Relaxed structures from a DFT study of one Ne atom in amorphous Si3N4

They can include metastable forms, forms that only their symmetry keeps from distorting, and reference structures, such as a clean host or a free molecule. Many lattices were held, and may come from another functional. Learned potentials proposed many of the starting structures, and made any amorphous part.

A cell of the film with one added Ne (64 N, 1 Ne and 48 Si atoms), relaxed in r2SCAN+rVV10:
113
Lattice="10.5257 -0.2302 0.1105 -0.2302 10.8892 -0.1151 0.1105 -0.1151 10.6351" pbc="T T T"
Si 10.039 1.057 0.241
N 3.934 6.183 0.246
Si 3.109 4.675 0.418
N 1.985 7.751 0.432
N 8.139 8.812 0.473
Si 2.758 0.755 0.57
Si 0.917 6.394 0.554
Si 5.401 6.748 0.807
N 1.103 1.261 0.98
N 6.419 5.398 0.997
Si 9.407 7.804 1.017
N 4.041 1.654 1.351
N 3.013 10.213 1.38
N 6.127 10.618 1.548
N 8.558 3.985 1.616
N 0.15 9.071 1.61
Si 6.922 9.075 1.648
N 9.11 1.11 1.701
Si 2.067 8.793 1.755
N 2.661 4.14 2.032
N 5.694 7.951 1.972
Si 4.69 0.223 2.081
Si 7.622 5.352 2.211
N 0.6 5.979 2.212
N 8.662 6.771 2.276
Si 7.734 0.428 2.459
Si 8.871 2.624 2.543
Si 3.591 2.8 2.569
Si 0.907 1.516 2.775
Si 1.394 4.73 3.055
N 2.951 8.1 3.124
N 7.978 9.687 3.125
Si 9.96 9.414 3.153
N 7.439 1.885 3.264
Si 4.719 7.883 3.341
N 10.485 2.844 3.375
Si 9.962 6.508 3.402
N 2.415 1.855 3.481
N 4.933 3.421 3.462
N 0.352 0.188 3.73
N 4.854 0.732 3.727
N 4.44 6.265 3.847
N 7.029 5.159 3.856
Si 5.907 2.085 3.988
N 10.308 8.037 4.074
Si 5.339 4.904 4.293
Si 2.893 6.853 4.426
N 1.787 5.561 4.565
N 5.443 8.874 4.565
Si 3.391 1.036 4.678
N 9.673 5.493 4.783
Si 7.148 9.316 4.809
Si 9.916 2.846 5.181
Si 8.098 4.957 5.24
N 2.859 10.39 5.256
N 9.337 1.274 5.502
Si 10.554 0.221 5.575
N 6.142 2.126 5.633
N 8.378 3.357 5.617
Si 10.017 8.126 5.737
N 8.215 8.202 5.68
Si 4.158 9.296 5.729
N 3.442 2.347 5.836
N 7.283 -0.221 5.868
N 0.703 3.725 5.89
Si 0.469 5.532 5.92
N 3.255 7.763 5.877
Si 7.754 1.641 6.087
N 5.146 4.622 6.052
N -0.007 9.866 6.121
N 0.617 7.281 6.354
N 1.265 1.116 6.491
Si 4.92 2.907 6.466
Si 1.611 10.378 6.469
Si 1.897 2.706 6.55
N 7.641 5.707 6.681
Si 7.667 7.371 7.052
Si 5.995 5.546 7.22
Si 2.105 7.69 7.159
N 4.731 10.15 7.214
Si 6.44 10.629 7.342
N 5.941 7.301 7.392
N 2.15 9.362 7.728
N 7.546 1.225 7.782
N 0.12 5.366 7.873
N 4.924 2.402 8.091
N 2.23 3.36 8.127
N 2.528 6.538 8.416
N 8.752 7.661 8.436
Si 3.532 10.024 8.514
Si 1.608 4.963 8.632
N 6.821 9.543 8.658
N 5.958 4.819 8.768
Si 5.715 8.21 8.823
Si 3.433 2.379 8.948
Si 9.605 6.154 8.975
Si 8.296 1.447 9.257
Si 5.676 3.251 9.381
N 4.153 8.649 9.412
Si 8.327 9.201 9.419
N 3.21 0.642 9.466
N 9.214 -0.055 9.73
N 8.488 5.032 9.675
Ne 0.63 9.615 9.7
Si 6.937 5.612 9.916
Si 3.215 7.248 9.868
N 9.662 2.357 9.966
N 6.326 7.196 10.04
N 7.146 2.592 10.069
N 4.084 3.379 10.2
N 1.659 4.909 10.364
Si 8.561 3.555 10.534
N 10.25 6.739 10.465

A cell of the film with one added Ne (64 N, 1 Ne and 48 Si atoms), relaxed in r2SCAN+rVV10:
113
Lattice="10.5257 -0.2302 0.1105 -0.2302 10.8892 -0.1151 0.1105 -0.1151 10.6351" pbc="T T T"
Si 10.05 1.039 0.244
N 3.935 6.185 0.247
Si 3.112 4.675 0.42
N 1.989 7.762 0.425
Si 0.922 6.402 0.548
N 8.133 8.813 0.463
Si 2.747 0.757 0.576
Si 5.407 6.744 0.799
N 1.101 1.263 0.995
N 6.425 5.393 0.985
Si 9.411 7.815 1
N 4.033 1.649 1.369
N 3.011 10.214 1.384
N 8.562 3.982 1.611
N 0.149 9.093 1.586
N 6.115 10.598 1.61
N 9.095 1.101 1.692
Si 6.925 9.065 1.654
Si 2.066 8.797 1.751
N 2.662 4.141 2.035
N 5.7 7.935 1.974
Si 4.673 0.219 2.112
Si 7.625 5.351 2.202
N 0.605 5.985 2.206
N 8.666 6.773 2.262
Si 7.733 0.419 2.477
Si 8.864 2.618 2.536
Si 3.586 2.799 2.58
Si 0.906 1.521 2.785
Si 1.397 4.739 3.053
N 2.948 8.103 3.125
Si 9.96 9.418 3.143
N 7.991 9.678 3.126
N 7.433 1.883 3.267
Si 4.716 7.879 3.339
N 10.476 2.841 3.372
Si 9.962 6.51 3.392
N 2.408 1.862 3.497
N 4.931 3.422 3.468
N 0.352 0.188 3.729
N 4.837 0.734 3.753
N 7.027 5.162 3.849
N 4.434 6.269 3.861
Si 5.901 2.084 3.997
N 10.314 8.04 4.06
Si 5.337 4.906 4.295
Si 2.887 6.863 4.436
N 1.784 5.567 4.567
N 5.436 8.873 4.565
Si 3.376 1.039 4.7
N 9.672 5.494 4.774
Si 7.146 9.31 4.803
Si 9.912 2.846 5.175
Si 8.097 4.958 5.232
N 2.845 10.396 5.287
N 9.332 1.273 5.494
Si 10.55 0.222 5.572
N 6.139 2.128 5.641
N 8.376 3.358 5.613
Si 10.014 8.126 5.724
N 8.213 8.198 5.67
Si 4.153 9.301 5.734
N 7.272 -0.219 5.849
N 3.434 2.35 5.851
N 0.698 3.724 5.885
Si 0.467 5.532 5.917
N 3.239 7.778 5.891
Si 7.752 1.641 6.083
N 5.144 4.62 6.052
N -0.02 9.866 6.118
N 0.607 7.282 6.351
N 1.25 1.12 6.502
Si 4.915 2.908 6.473
Si 1.587 10.381 6.5
Si 1.887 2.709 6.559
N 7.644 5.707 6.674
Si 7.667 7.371 7.048
Si 5.999 5.543 7.213
Si 2.086 7.695 7.172
N 4.722 10.145 7.227
Si 6.447 10.614 7.326
N 5.938 7.292 7.38
N 7.557 1.207 7.779
N 2.093 9.363 7.782
N 0.129 5.364 7.868
N 4.923 2.402 8.098
N 2.23 3.366 8.131
N 2.529 6.541 8.419
N 8.766 7.647 8.425
Si 3.504 10.022 8.524
Si 1.614 4.966 8.632
N 6.863 9.503 8.604
N 5.968 4.82 8.763
Si 5.721 8.205 8.808
Si 3.428 2.381 8.955
Si 9.618 6.155 8.966
Si 8.331 1.448 9.24
Si 5.685 3.257 9.378
N 4.162 8.653 9.41
Si 8.355 9.186 9.399
N 3.16 0.65 9.466
N 9.258 -0.076 9.712
N 8.505 5.037 9.675
Si 6.95 5.612 9.909
Si 3.221 7.253 9.867
Ne 5.737 0.423 10.028
N 9.684 2.348 9.968
N 7.175 2.608 10.045
N 6.328 7.193 10.031
N 4.093 3.377 10.206
N 1.663 4.912 10.365
Si 8.581 3.556 10.526
N 10.263 6.754 10.451

A cell of the film with one added Ne (64 N, 1 Ne and 48 Si atoms), relaxed in r2SCAN+rVV10:
113
Lattice="10.5257 -0.2302 0.1105 -0.2302 10.8892 -0.1151 0.1105 -0.1151 10.6351" pbc="T T T"
N 3.858 5.971 0.171
Si 10.169 0.994 0.307
Si 2.894 1.226 0.473
Si 2.834 4.535 0.454
N 2.047 7.779 0.514
N 8.063 8.804 0.456
Si 0.888 6.502 0.58
Si 5.335 6.571 0.777
N 6.401 5.261 1.012
Si 9.384 7.872 1.008
N 1.156 1.296 1.063
N 3.032 10.326 1.386
N 4.237 1.737 1.476
Si 6.845 9.024 1.633
N 0.103 9.164 1.578
N 6.087 10.57 1.575
N 9.082 1.056 1.666
N 8.615 3.934 1.672
Si 2.132 8.918 1.76
N 5.636 7.858 1.909
Si 4.666 0.222 2.135
N 2.634 4.175 2.15
Si 7.645 5.32 2.185
N 0.607 6.042 2.235
N 8.655 6.773 2.232
Si 7.71 0.377 2.438
Si 8.877 2.547 2.577
Si 3.624 2.844 2.647
Si 0.951 1.517 2.818
Si 1.403 4.831 3.122
Si 9.936 9.454 3.148
N 7.952 9.677 3.148
N 2.96 8.158 3.17
N 7.442 1.815 3.299
Si 4.714 7.892 3.33
N 10.446 2.766 3.421
Si 9.942 6.551 3.382
N 2.448 1.854 3.52
N 4.96 3.439 3.539
N 0.32 0.215 3.767
N 4.867 0.696 3.81
N 7.042 5.2 3.824
N 4.435 6.294 3.895
Si 5.904 2.06 4.016
N 10.288 8.074 4.06
Si 5.37 4.941 4.295
Si 2.896 6.91 4.48
N 1.793 5.621 4.629
N 5.446 8.892 4.577
Si 3.398 1.029 4.716
N 9.691 5.499 4.731
Si 7.144 9.347 4.837
Si 9.895 2.842 5.179
Si 8.126 4.968 5.169
N 2.844 10.408 5.331
N 8.335 3.354 5.545
Si 10.562 0.24 5.605
N 9.341 1.292 5.652
N 6.108 2.092 5.68
N 8.22 8.248 5.688
Si 10.015 8.172 5.724
Si 4.138 9.298 5.749
N 3.42 2.385 5.835
N 0.666 3.76 5.862
Si 0.436 5.567 5.925
N 7.32 -0.209 5.985
N 5.247 4.628 6.032
N 3.228 7.787 5.955
Si 7.728 1.649 6.068
N -0.006 9.892 6.152
Si 4.883 2.95 6.434
N 0.564 7.312 6.362
N 1.265 1.156 6.514
Si 1.869 2.763 6.523
Si 1.597 10.419 6.549
N 7.769 5.733 6.619
Si 7.707 7.375 7.038
Si 6.175 5.475 7.184
Si 2.021 7.734 7.212
N 4.706 10.112 7.252
N 5.996 7.218 7.396
Si 6.366 10.6 7.394
N 0.029 5.366 7.841
N 2.076 9.389 7.826
N 7.414 1.427 7.882
N 2.225 3.452 8.046
N 4.89 2.484 8.104
Ne 4.112 5.136 8.261
N 8.736 7.652 8.45
N 2.322 6.61 8.492
N 6.382 4.517 8.618
Si 1.488 4.975 8.643
Si 3.512 9.981 8.582
N 6.816 9.52 8.689
Si 6.416 2.803 8.779
Si 5.734 8.107 8.837
Si 3.378 2.387 8.9
Si 9.606 6.181 9.01
Si 8.534 1.366 9.287
N 3.29 0.631 9.418
N 4.171 8.559 9.404
Si 8.347 9.165 9.414
N 9.363 -0.135 9.685
N 8.624 5.013 9.852
Si 6.988 5.407 9.949
Si 3.176 7.202 9.894
N 9.872 2.295 9.982
N 6.279 6.974 9.99
N 7.39 2.441 10.132
N 3.207 2.913 10.444
N 1.467 4.971 10.386
N 10.279 6.894 10.434
Si 8.762 3.491 10.602

A cell of the film with one added Ne (64 N, 1 Ne and 48 Si atoms), relaxed in r2SCAN+rVV10:
113
Lattice="10.5257 -0.2302 0.1105 -0.2302 10.8892 -0.1151 0.1105 -0.1151 10.6351" pbc="T T T"
N 3.889 5.953 0.148
Si 10.147 1.015 0.28
Si 2.839 1.232 0.442
Si 2.823 4.532 0.428
N 8.063 8.829 0.432
Si 0.879 6.5 0.547
N 2.045 7.758 0.453
Ne 5.424 3.407 0.651
Si 5.343 6.64 0.744
N 6.491 5.428 0.983
Si 9.376 7.884 0.991
N 1.122 1.286 1.052
N 3.017 10.286 1.351
N 4.109 1.699 1.512
N 9.054 1.092 1.633
N 8.605 3.972 1.617
Si 6.835 9.065 1.604
N 0.111 9.152 1.562
N 6.068 10.61 1.551
Si 2.114 8.895 1.712
N 5.61 7.919 1.878
Si 4.619 0.206 2.122
N 2.598 4.172 2.122
Si 7.665 5.37 2.183
N 0.591 6.051 2.209
N 8.665 6.812 2.245
Si 7.689 0.412 2.417
Si 8.855 2.587 2.534
Si 3.559 2.841 2.663
Si 0.918 1.524 2.803
Si 1.37 4.828 3.094
N 2.937 8.15 3.13
Si 9.936 9.459 3.129
N 7.939 9.7 3.116
N 7.417 1.858 3.267
Si 4.695 7.912 3.299
N 10.424 2.799 3.391
Si 9.951 6.574 3.383
N 2.393 1.87 3.546
N 4.922 3.454 3.511
N 0.297 0.224 3.753
N 4.844 0.705 3.796
N 7.027 5.201 3.814
N 4.426 6.306 3.851
Si 5.873 2.081 3.99
N 10.299 8.095 4.059
Si 5.341 4.953 4.277
Si 2.883 6.912 4.435
N 5.432 8.909 4.544
N 1.774 5.627 4.594
Si 3.376 1.024 4.706
N 9.669 5.531 4.742
Si 7.132 9.359 4.804
Si 9.888 2.859 5.156
Si 8.101 4.987 5.175
N 2.819 10.405 5.314
N 8.335 3.374 5.538
Si 10.547 0.251 5.596
N 9.33 1.308 5.612
N 6.098 2.144 5.649
Si 10.008 8.181 5.722
N 8.203 8.251 5.663
Si 4.129 9.308 5.72
N 3.412 2.37 5.819
N 0.662 3.767 5.844
N 7.299 -0.186 5.938
Si 0.44 5.579 5.911
N 3.236 7.793 5.901
Si 7.718 1.678 6.025
N 5.15 4.659 6.03
N -0.033 9.907 6.154
N 0.583 7.327 6.346
Si 4.856 2.967 6.422
N 1.248 1.163 6.517
Si 1.87 2.768 6.498
Si 1.577 10.418 6.542
N 7.679 5.728 6.621
Si 7.67 7.38 7.01
Si 6.056 5.523 7.188
Si 2.063 7.719 7.171
N 4.695 10.123 7.228
N 5.95 7.275 7.357
Si 6.355 10.633 7.354
N 7.417 1.456 7.824
N 0.085 5.398 7.819
N 2.075 9.368 7.801
N 2.289 3.492 7.994
N 4.894 2.463 8.084
N 2.485 6.543 8.398
N 8.724 7.664 8.411
N 6.213 4.586 8.646
Si 1.562 4.993 8.594
Si 3.495 9.989 8.563
Si 6.412 2.849 8.727
N 6.814 9.559 8.651
Si 5.711 8.168 8.794
Si 3.378 2.395 8.876
Si 9.614 6.195 8.963
Si 8.561 1.398 9.214
N 3.261 0.636 9.389
N 4.157 8.583 9.392
Si 8.338 9.186 9.381
N 9.359 -0.111 9.65
N 8.593 5.014 9.723
N 9.894 2.318 9.944
Si 6.982 5.488 9.904
N 6.264 7.05 9.946
Si 3.212 7.173 9.854
N 7.431 2.477 10.037
N 1.48 4.993 10.337
N 3.136 2.894 10.42
N 10.251 6.882 10.418
Si 8.771 3.526 10.538

A cell of the film (64 N and 48 Si atoms), relaxed in r2SCAN+rVV10:
112
Lattice="10.5257 -0.2302 0.1105 -0.2302 10.8892 -0.1151 0.1105 -0.1151 10.6351" pbc="T T T"
N 3.88 5.972 0.159
Si 10.158 1.015 0.287
Si 2.853 4.54 0.432
N 8.076 8.817 0.45
Si 2.891 1.222 0.458
N 2.045 7.775 0.46
Si 0.891 6.495 0.56
Si 5.339 6.599 0.782
N 1.148 1.304 1.042
N 6.402 5.288 1.01
Si 9.382 7.865 1.002
N 3.03 10.334 1.362
N 4.235 1.742 1.46
N 8.608 3.957 1.648
Si 6.857 9.041 1.628
N 0.115 9.148 1.57
N 6.096 10.585 1.564
N 9.082 1.076 1.656
Si 2.129 8.916 1.714
N 5.644 7.882 1.908
Si 4.668 0.228 2.118
N 2.629 4.178 2.126
Si 7.633 5.333 2.192
N 0.594 6.041 2.219
N 8.647 6.782 2.239
Si 7.714 0.395 2.434
Si 8.876 2.571 2.556
Si 3.618 2.849 2.628
Si 0.945 1.523 2.798
Si 1.392 4.823 3.098
N 2.956 8.163 3.129
Si 9.949 9.453 3.141
N 7.958 9.689 3.14
N 7.441 1.84 3.283
Si 4.712 7.908 3.319
N 10.448 2.79 3.405
Si 9.938 6.553 3.385
N 2.443 1.856 3.496
N 4.947 3.451 3.525
N 0.325 0.22 3.755
N 4.87 0.706 3.794
N 7.026 5.197 3.836
N 4.427 6.304 3.865
Si 5.9 2.079 4
N 10.288 8.077 4.062
Si 5.343 4.95 4.295
Si 2.884 6.917 4.438
N 1.779 5.627 4.6
N 5.447 8.905 4.564
Si 3.395 1.027 4.692
N 9.668 5.521 4.754
Si 7.146 9.353 4.831
Si 9.897 2.851 5.169
Si 8.102 4.976 5.194
N 2.838 10.412 5.314
Si 10.56 0.246 5.597
N 9.336 1.297 5.621
N 8.344 3.364 5.557
N 6.111 2.134 5.661
N 8.208 8.237 5.689
Si 10.013 8.168 5.729
Si 4.139 9.309 5.732
N 3.414 2.375 5.806
N 0.67 3.764 5.855
Si 0.442 5.572 5.918
N 3.236 7.798 5.905
N 7.314 -0.196 5.973
N 5.15 4.652 6.045
Si 7.727 1.669 6.057
N -0.014 9.896 6.146
Si 4.86 2.955 6.422
N 0.586 7.316 6.356
N 1.259 1.157 6.518
Si 1.878 2.763 6.505
Si 1.593 10.414 6.54
N 7.679 5.713 6.645
Si 7.674 7.365 7.037
Si 6.054 5.507 7.208
Si 2.066 7.715 7.179
N 4.702 10.12 7.24
N 5.955 7.256 7.398
Si 6.359 10.618 7.382
N 0.076 5.387 7.842
N 2.085 9.367 7.806
N 7.408 1.451 7.864
N 2.283 3.477 8.01
N 4.883 2.437 8.074
N 2.485 6.541 8.408
N 8.726 7.651 8.435
Si 1.56 4.987 8.61
Si 3.506 9.985 8.572
N 6.186 4.561 8.662
N 6.816 9.543 8.682
Si 6.37 2.829 8.774
Si 5.728 8.141 8.842
Si 3.383 2.391 8.885
Si 9.6 6.172 8.989
Si 8.514 1.384 9.269
N 3.27 0.633 9.401
N 4.168 8.579 9.41
Si 8.346 9.175 9.402
N 9.352 -0.116 9.672
N 8.565 5 9.762
Si 6.944 5.433 9.936
Si 3.211 7.179 9.862
N 9.848 2.316 9.967
N 6.282 7.016 9.998
N 7.361 2.463 10.112
N 3.213 2.915 10.427
N 1.496 4.986 10.352
N 10.256 6.86 10.433
Si 8.731 3.51 10.576
